Relaxed structures from a DFT study of these cases:
- the reaction N-H* + Hf(NMe2)4 → N-Hf(NMe2)3* + HNMe2 (Hf(NMe2)4 = tetrakis(dimethylamido)hafnium) at a full inhibitor layer of methanesulfonic acid (bound by MeSO3H + NH2* → CH3SO3* + NH3; 3.4 per nm²), less one molecule per cell, on amorphous Si3N4 with 4.3 NH2 and 4.3 NH per nm²
- tetrakis(dimethylamido)hafnium adsorbed on a full inhibitor layer of methanesulfonic acid (bound by MeSO3H + NH2* → CH3SO3* + NH3; 3.4 per nm²), less one molecule per cell, on amorphous Si3N4 with 4.3 NH2 and 4.3 NH per nm²
- the reaction [CH3O3S]* + Hf(NMe2)4 → NMe2* + [CH3O3S]Hf(NMe2)3 (Hf(NMe2)4 = tetrakis(dimethylamido)hafnium) at a full inhibitor layer of methanesulfonic acid (bound by MeSO3H + NH2* → CH3SO3* + NH3; 3.4 per nm²), less one molecule per cell, on amorphous Si3N4 with 4.3 NH2 and 4.3 NH per nm²
- the reaction [CH3O3S]* + Hf(NMe2)4 → NMe2* + [CH3O3S]Hf(NMe2)3 (Hf(NMe2)4 = tetrakis(dimethylamido)hafnium) at a full inhibitor layer of methanesulfonic acid (bound by MeSO3H + NH2* → CH3SO3* + NH3; 3.4 per nm²) on amorphous Si3N4 with 4.3 NH2 and 4.3 NH per nm²
- the reaction N-H* + Hf(NMe2)4 → N-Hf(NMe2)3* + HNMe2 (Hf(NMe2)4 = tetrakis(dimethylamido)hafnium) at a full inhibitor layer of methanesulfonic acid (bound by MeSO3H + NH2* → CH3SO3* + NH3; 3.4 per nm²) on amorphous Si3N4 with 4.3 NH2 and 4.3 NH per nm²
- tetrakis(dimethylamido)hafnium adsorbed on a full inhibitor layer of methanesulfonic acid (bound by MeSO3H + NH2* → CH3SO3* + NH3; 3.4 per nm²) on amorphous Si3N4 with 4.3 NH2 and 4.3 NH per nm²

They can include metastable forms and reference structures, such as a clean host or a free molecule. Learned potentials proposed many of the starting structures, and made any amorphous part.

A slab (C3H31N43O9S3Si31), relaxed in r2SCAN+rVV10 with the first 39 atoms held:
120
Lattice="10.7284 0 0 0.5929 10.8538 0 0 0 25" pbc="T T F"
H 2.188 4.547 6
H 5.754 2.33 6.18
H 10.494 4.261 6.169
H 3.997 7.335 6.398
H 6.981 8.052 6.418
H 3.483 2.948 6.589
H 6.258 10.457 6.727
H 5.228 4.859 6.786
Si 1.007 4.577 6.898
H 1.956 8.568 7.009
H 10.335 1.802 7.179
N 3.734 6.919 7.282
Si 5.192 1.868 7.478
N 3.711 2.662 7.536
N 8.811 6.255 7.483
H 2.967 10.382 7.474
N 5.474 0.144 7.553
H 8.732 0.884 7.606
H 11.187 8.916 7.608
N 0.959 6.191 7.706
Si 7.428 7.49 7.714
N 8.138 0.096 7.828
Si 4.791 5.75 7.882
Si 2.231 7.385 7.867
N 10.335 8.554 8.019
N 1.193 3.546 8.275
Si 10.277 6.88 8.401
N 3.258 10.443 8.433
Si 10.619 2.415 8.501
N 6.178 6.616 8.522
Si 6.697 0.455 8.707
N 6.376 2.136 8.839
Si 2.889 3.427 8.774
Si 9.291 9.658 8.783
Si 8.696 4.95 8.914
N 7.897 8.588 8.904
N 9.094 3.269 8.985
N 3.942 4.813 9.137
N 2.371 7.853 9.543
Si 2.265 0.798 9.615
N 0.545 1.148 9.562
Si 3.478 9.262 9.642
N 9.793 5.969 9.784
Si 7.493 3.03 9.853
N 7.276 4.748 9.898
N 3.081 2.27 10.004
N 4.981 8.641 9.996
Si 6.627 8.935 10.015
Si 6.41 6.201 10.216
N 7.101 10.537 10.341
N 9.646 10.536 10.294
Si 3.935 5.076 10.828
N 3.408 10.567 10.814
Si 10.519 0.273 10.886
Si 1.999 7.073 11.106
N 6.963 7.631 11.143
N 4.996 6.285 11.211
N 2.321 5.337 11.317
Si 10.051 5.761 11.439
N 7.778 2.469 11.476
Si 8.431 10.326 11.49
Si 3.661 2.438 11.632
N 4.641 3.786 11.642
Si 4.766 7.947 11.634
N 0.965 9.699 11.614
N 0.408 7.052 11.725
N 10.525 4.119 11.795
N 3.073 8.023 12.11
N 4.723 1.24 12.234
N 10.454 1.367 12.259
Si 9.408 2.794 12.286
Si 1.434 4.221 12.32
N 9.002 8.844 12.288
Si 4.34 10.697 12.284
Si 10.668 8.561 12.41
H 5.009 4.074 12.545
N 8.742 6.035 12.507
Si 7.975 7.521 12.499
Si 6.434 1.742 12.57
N 2.193 2.686 12.568
N 5.2 9.268 12.7
Si 2.142 9.342 12.834
N 7.265 0.27 12.874
H 6.13 9.482 13.038
Si 1.244 1.376 13.181
H 8.539 5.293 13.176
N 2.894 10.834 13.325
H 7.755 0.133 13.751
N 6.236 2.72 13.938
N 9.011 3.332 13.867
O 1.269 4.887 13.884
N 0.892 8.724 13.859
O 7.222 7.744 13.984
H 6.713 3.6 14.062
O 5.969 5.658 14.163
H 5.33 2.748 14.385
H 9.78 3.743 14.381
H 8.467 2.75 14.49
H 1.082 7.926 14.453
O 0.802 1.783 14.757
O 3.342 4.179 15.023
S 6.645 6.645 14.961
O 9.455 0.481 15.145
S 2.284 5.146 15.057
O 2.632 6.542 15.051
H 4.774 8.037 15.112
S 10.554 1.116 15.807
O 7.69 6.22 15.841
C 5.475 7.62 15.833
H 1.632 9.976 15.787
H 0.91 3.818 16.445
C 1.235 4.855 16.436
H 0.38 5.527 16.372
H 6.015 8.396 16.371
H 4.958 6.948 16.514
C 1.447 10.743 16.537
O 10.279 2.138 16.773
H 1.771 0.364 16.876
H 1.828 5.079 17.322
H 0.884 10.337 17.375

A slab (C3H31N43O9S3Si31), relaxed in r2SCAN+rVV10 with the first 39 atoms held:
120
Lattice="10.7284 0 0 0.5929 10.8538 0 0 0 25" pbc="T T F"
H 2.188 4.547 6
H 5.754 2.33 6.18
H 10.494 4.261 6.169
H 3.997 7.335 6.398
H 6.981 8.052 6.418
H 3.483 2.948 6.589
H 6.258 10.457 6.727
H 5.228 4.859 6.786
Si 1.007 4.577 6.898
H 1.956 8.568 7.009
H 10.335 1.802 7.179
N 3.734 6.919 7.282
Si 5.192 1.868 7.478
N 3.711 2.662 7.536
N 8.811 6.255 7.483
H 2.967 10.382 7.474
N 5.474 0.144 7.553
H 8.732 0.884 7.606
H 11.187 8.916 7.608
N 0.959 6.191 7.706
Si 7.428 7.49 7.714
N 8.138 0.096 7.828
Si 4.791 5.75 7.882
Si 2.231 7.385 7.867
N 10.335 8.554 8.019
N 1.193 3.546 8.275
Si 10.277 6.88 8.401
N 3.258 10.443 8.433
Si 10.619 2.415 8.501
N 6.178 6.616 8.522
Si 6.697 0.455 8.707
N 6.376 2.136 8.839
Si 2.889 3.427 8.774
Si 9.291 9.658 8.783
Si 8.696 4.95 8.914
N 7.897 8.588 8.904
N 9.094 3.269 8.985
N 3.942 4.813 9.137
N 2.371 7.853 9.543
Si 2.258 0.795 9.613
N 0.536 1.139 9.561
Si 3.479 9.262 9.643
N 9.798 5.965 9.784
Si 7.496 3.029 9.85
N 7.275 4.747 9.895
N 3.076 2.263 9.997
N 4.978 8.631 9.999
Si 6.625 8.932 10.013
Si 6.414 6.201 10.214
N 7.096 10.534 10.346
N 9.64 10.514 10.308
Si 3.937 5.085 10.828
N 3.408 10.567 10.813
Si 10.515 0.262 10.891
Si 1.988 7.081 11.106
N 6.988 7.623 11.115
N 5.012 6.281 11.242
N 2.321 5.346 11.308
Si 10.054 5.757 11.442
N 7.788 2.469 11.47
Si 8.421 10.315 11.506
Si 3.662 2.435 11.619
N 4.639 3.781 11.614
Si 4.752 7.949 11.641
N 0.954 9.691 11.63
N 0.399 7.055 11.736
N 10.536 4.12 11.803
N 3.064 8.024 12.109
N 4.728 1.25 12.24
N 10.46 1.363 12.257
Si 9.419 2.789 12.282
Si 1.447 4.226 12.316
N 8.978 8.836 12.342
Si 4.344 10.704 12.282
Si 10.655 8.558 12.439
H 5.049 4.02 12.513
N 8.742 6.019 12.505
Si 7.955 7.493 12.489
Si 6.44 1.758 12.568
N 2.197 2.688 12.556
N 5.2 9.275 12.688
Si 2.141 9.342 12.844
N 7.271 0.288 12.883
H 6.114 9.462 13.076
Si 1.249 1.381 13.176
H 8.522 5.281 13.173
N 2.896 10.838 13.322
H 7.754 0.139 13.762
N 6.222 2.8 13.882
N 9.033 3.311 13.867
O 1.332 4.909 13.88
O 6.991 7.532 13.865
N 0.893 8.736 13.877
H 6.817 3.577 14.125
H 5.352 2.809 14.393
H 9.789 3.764 14.365
H 8.538 2.705 14.507
H 1.061 7.96 14.504
O 0.825 1.807 14.749
O 3.437 4.167 14.931
S 2.409 5.165 14.998
O 2.81 6.545 14.951
O 9.471 0.534 15.182
O 7.077 5.48 15.198
S 7.284 6.897 15.283
H 5.019 7.31 15.725
S 10.585 1.168 15.822
O 8.545 7.38 15.762
H 1.69 10.045 15.799
H 6.076 8.708 16.14
C 5.958 7.628 16.177
H 1.021 3.913 16.442
C 1.409 4.929 16.423
H 0.599 5.654 16.392
C 1.475 10.796 16.557
O 10.332 2.212 16.772
H 1.786 0.424 16.924
H 6.042 7.266 17.2
H 2.051 5.117 17.282
H 0.899 10.365 17.374

A slab (C11H55HfN47O9S3Si31), relaxed in r2SCAN+rVV10 with the first 39 atoms held:
157
Lattice="10.7284 0 0 0.5929 10.8538 0 0 0 30" pbc="T T F"
H 2.188 4.547 6
H 5.754 2.33 6.18
H 10.494 4.261 6.169
H 3.997 7.335 6.398
H 6.981 8.052 6.418
H 3.483 2.948 6.589
H 6.258 10.457 6.727
H 5.228 4.859 6.786
Si 1.007 4.577 6.898
H 1.956 8.568 7.009
H 10.335 1.802 7.178
N 3.734 6.919 7.282
Si 5.192 1.868 7.478
N 3.711 2.662 7.536
N 8.811 6.255 7.483
H 2.967 10.382 7.474
N 5.474 0.144 7.553
H 8.732 0.884 7.606
H 11.187 8.916 7.608
N 0.959 6.191 7.706
Si 7.428 7.49 7.714
N 8.138 0.096 7.828
Si 4.791 5.75 7.882
Si 2.231 7.385 7.867
N 10.335 8.554 8.019
N 1.193 3.546 8.275
Si 10.277 6.88 8.401
N 3.258 10.443 8.433
Si 10.619 2.415 8.501
N 6.178 6.616 8.522
Si 6.697 0.455 8.707
N 6.376 2.136 8.839
Si 2.889 3.427 8.774
Si 9.291 9.658 8.783
Si 8.696 4.95 8.914
N 7.897 8.588 8.904
N 9.094 3.269 8.985
N 3.942 4.813 9.137
N 2.371 7.853 9.543
Si 2.268 0.799 9.615
N 0.547 1.153 9.561
Si 3.481 9.262 9.635
N 9.803 5.966 9.79
Si 7.493 3.031 9.853
N 7.274 4.747 9.893
N 3.084 2.27 10.001
N 4.979 8.629 9.987
Si 6.624 8.927 10.013
Si 6.407 6.198 10.212
N 7.096 10.532 10.337
N 9.64 10.55 10.296
Si 3.929 5.082 10.829
N 3.432 10.566 10.798
Si 10.523 0.284 10.887
Si 1.993 7.085 11.12
N 6.982 7.614 11.119
N 4.993 6.289 11.211
N 2.319 5.347 11.34
Si 10.058 5.753 11.448
N 7.772 2.483 11.487
N 0.98 9.683 11.543
Si 8.424 10.326 11.481
Si 3.664 2.439 11.628
N 4.648 3.789 11.634
Si 4.745 7.949 11.628
N 10.539 4.119 11.831
N 0.407 7.052 11.774
N 3.063 8.033 12.123
N 4.742 1.246 12.218
N 10.462 1.359 12.272
Si 9.415 2.779 12.314
Si 1.452 4.215 12.346
N 8.984 8.842 12.289
Si 4.36 10.7 12.266
Si 10.662 8.597 12.387
H 5.013 4.089 12.533
N 8.73 6.015 12.5
Si 7.965 7.502 12.485
Si 6.438 1.753 12.561
N 2.219 2.689 12.577
N 5.221 9.266 12.674
Si 2.143 9.393 12.81
N 7.272 0.282 12.865
H 6.153 9.462 13.01
H 8.572 5.282 13.195
Si 1.25 1.39 13.25
N 2.936 10.841 13.291
H 7.635 0.034 13.772
N 0.837 8.905 13.83
N 9.02 3.283 13.907
N 6.243 2.7 13.964
O 1.407 4.757 13.97
O 7.192 7.705 13.969
H 6.592 3.641 14.069
O 5.891 5.634 14.102
H 8.302 2.794 14.428
H 10.212 6.645 14.431
H 5.367 2.599 14.456
H 9.849 3.319 14.498
H 0.978 8.301 14.621
H 9.695 0.724 14.81
N 0.817 1.727 14.873
S 6.53 6.631 14.924
O 2.372 6.749 14.99
H 4.666 8.046 14.953
S 1.462 5.665 15.196
H 2.737 2.48 15.302
C 10.533 6.204 15.37
C 10.508 0.915 15.511
H 9.913 5.344 15.618
C 5.312 7.611 15.713
C 1.981 1.837 15.756
H 0.767 10.796 15.831
H 2.43 0.852 15.949
O 7.515 6.206 15.87
H 10.5 6.92 16.188
H 3.993 4.194 16.302
O 1.752 4.808 16.338
H 5.817 8.375 16.301
H 10.113 1.445 16.38
H 4.744 6.936 16.352
H 1.683 2.282 16.704
H 5.564 4.616 17.009
O 9.358 3.523 17.228
C 4.611 4.098 17.194
H 4.861 3.033 17.327
H 1.009 8.818 17.397
H 3.43 8.651 17.62
S 10.115 4.02 18.342
O 10.425 5.473 18.295
H 10.699 7.717 18.337
C 0.934 8.225 18.324
N 3.94 4.637 18.366
N 2.032 7.287 18.436
C 3.28 8.024 18.514
O 0.71 3.361 18.555
Hf 1.984 5.251 18.622
H 4.131 7.348 18.609
H 5.765 5.27 19.226
H 0.945 8.949 19.153
H 3.286 8.702 19.382
C 4.89 4.646 19.469
H 5.269 3.634 19.683
H 8.234 4.273 19.705
C 9.184 3.755 19.816
H 9.024 2.684 19.925
H 4.434 5.04 20.376
H 2.251 3.083 20.633
H 9.757 4.153 20.651
N 1.917 5.162 20.659
H 1.607 7.188 21.081
C 2.091 3.897 21.343
C 1.74 6.241 21.604
H 1.213 3.636 21.957
H 2.956 3.923 22.024
H 0.861 6.077 22.248
H 2.608 6.337 22.276

A slab (C4H34N44O6S2Si31), relaxed in r2SCAN+rVV10 with the first 39 atoms held:
121
Lattice="10.7284 0 0 0.5929 10.8538 0 0 0 30" pbc="T T F"
H 2.188 4.547 6
H 5.754 2.33 6.18
H 10.494 4.261 6.169
H 3.997 7.335 6.398
H 6.981 8.052 6.417
H 3.483 2.948 6.589
H 6.258 10.457 6.727
H 5.228 4.859 6.786
Si 1.007 4.577 6.898
H 1.956 8.568 7.009
H 10.335 1.802 7.178
N 3.734 6.919 7.282
Si 5.192 1.868 7.478
N 3.711 2.662 7.536
N 8.811 6.255 7.483
H 2.967 10.382 7.474
N 5.474 0.144 7.553
H 8.732 0.884 7.606
H 11.187 8.916 7.608
N 0.959 6.191 7.706
Si 7.428 7.49 7.714
N 8.138 0.096 7.828
Si 4.791 5.75 7.882
Si 2.231 7.385 7.867
N 10.335 8.554 8.019
N 1.193 3.546 8.275
Si 10.277 6.88 8.401
N 3.258 10.443 8.433
Si 10.619 2.415 8.501
N 6.178 6.616 8.522
Si 6.697 0.455 8.707
N 6.376 2.136 8.839
Si 2.889 3.427 8.774
Si 9.291 9.658 8.783
Si 8.696 4.95 8.914
N 7.897 8.588 8.904
N 9.094 3.269 8.985
N 3.942 4.813 9.137
N 2.371 7.853 9.543
Si 2.264 0.798 9.618
N 0.543 1.152 9.569
Si 3.481 9.261 9.635
Si 7.491 3.031 9.848
N 9.794 5.968 9.783
N 7.275 4.747 9.895
N 3.071 2.276 10.015
N 4.98 8.632 9.992
Si 6.626 8.928 10.016
Si 6.41 6.199 10.214
N 7.1 10.533 10.338
N 9.647 10.543 10.298
Si 3.929 5.079 10.826
N 3.421 10.562 10.801
Si 10.523 0.283 10.9
Si 1.992 7.08 11.108
N 6.982 7.618 11.129
N 4.995 6.286 11.211
N 2.315 5.342 11.311
Si 10.054 5.761 11.439
N 7.766 2.471 11.475
Si 8.43 10.327 11.485
Si 3.644 2.444 11.649
Si 4.746 7.946 11.63
N 0.969 9.699 11.601
N 4.633 3.791 11.654
N 0.401 7.063 11.723
N 10.529 4.116 11.79
N 3.062 8.019 12.128
N 4.722 1.246 12.231
N 10.45 1.372 12.281
Si 9.407 2.795 12.282
Si 1.435 4.225 12.325
N 8.988 8.852 12.304
Si 4.344 10.695 12.271
Si 10.663 8.574 12.406
N 8.746 6.029 12.51
Si 7.975 7.51 12.493
Si 6.425 1.753 12.558
N 2.199 2.701 12.613
H 4.967 4.106 12.56
N 5.209 9.264 12.684
Si 2.137 9.363 12.844
N 7.275 0.292 12.863
H 6.146 9.466 13.005
H 8.591 5.293 13.202
Si 1.232 1.383 13.262
N 2.921 10.834 13.302
O 1.249 4.983 13.846
H 8.159 10.843 13.779
N 8.997 3.347 13.858
N 0.859 8.789 13.86
N 6.246 2.704 13.964
H 6.594 3.652 14.016
O 7.208 7.72 13.982
O 5.978 5.615 14.101
H 5.337 2.67 14.406
H 8.317 2.844 14.414
H 9.813 3.548 14.424
H 1.02 8.054 14.537
H 9.557 0.879 14.699
N 0.78 1.642 14.91
S 6.598 6.615 14.929
H 4.682 7.955 14.99
S 2.096 5.223 15.132
O 3.24 4.359 15.156
O 2.322 6.634 15.285
C 10.335 0.96 15.455
H 2.778 2.038 15.463
C 5.36 7.556 15.741
C 1.903 1.514 15.844
H 11.174 10.8 15.791
O 7.605 6.205 15.86
H 2.163 0.462 16.014
H 0.634 3.7 16.137
H 9.937 1.522 16.31
C 0.908 4.734 16.341
H 10.776 5.395 16.254
H 5.848 8.348 16.305
H 4.83 6.868 16.398
H 1.64 1.959 16.81
H 1.376 4.836 17.319

A molecule (C7H21HfN3O3S), relaxed in r2SCAN+rVV10:
36
C7H21HfN3O3S
C -2.858 -2.27 -1.376
S -2.304 -0.643 -1.788
O -0.835 -0.766 -2.066
O -3.095 -0.147 -2.866
O -2.345 0.146 -0.523
H -2.751 -2.894 -2.261
H -3.905 -2.199 -1.087
H -2.252 -2.647 -0.555
Hf -0.081 0.183 -0.179
C 1.011 -2.028 1.769
N -0.037 -1.115 1.362
C -1.168 -1.155 2.274
H 0.652 -3.068 1.786
H 1.856 -1.967 1.084
H 1.373 -1.794 2.78
H -1.945 -0.449 1.969
H -0.864 -0.898 3.298
H -1.623 -2.156 2.312
C 2.833 1.083 -0.927
N 1.797 0.071 -0.933
C 2.224 -1.102 -1.675
H 2.503 1.962 -0.372
H 3.099 1.396 -1.948
H 3.753 0.709 -0.456
H 3.133 -1.539 -1.236
H 1.449 -1.872 -1.675
H 2.448 -0.863 -2.724
C -0.368 3.013 -0.52
N -0.121 2.056 0.541
C -0.079 2.66 1.849
H -0.415 2.511 -1.499
H -1.323 3.539 -0.388
H 0.432 3.763 -0.592
H 0.089 1.898 2.612
H 0.732 3.398 1.926
H -1.017 3.182 2.086
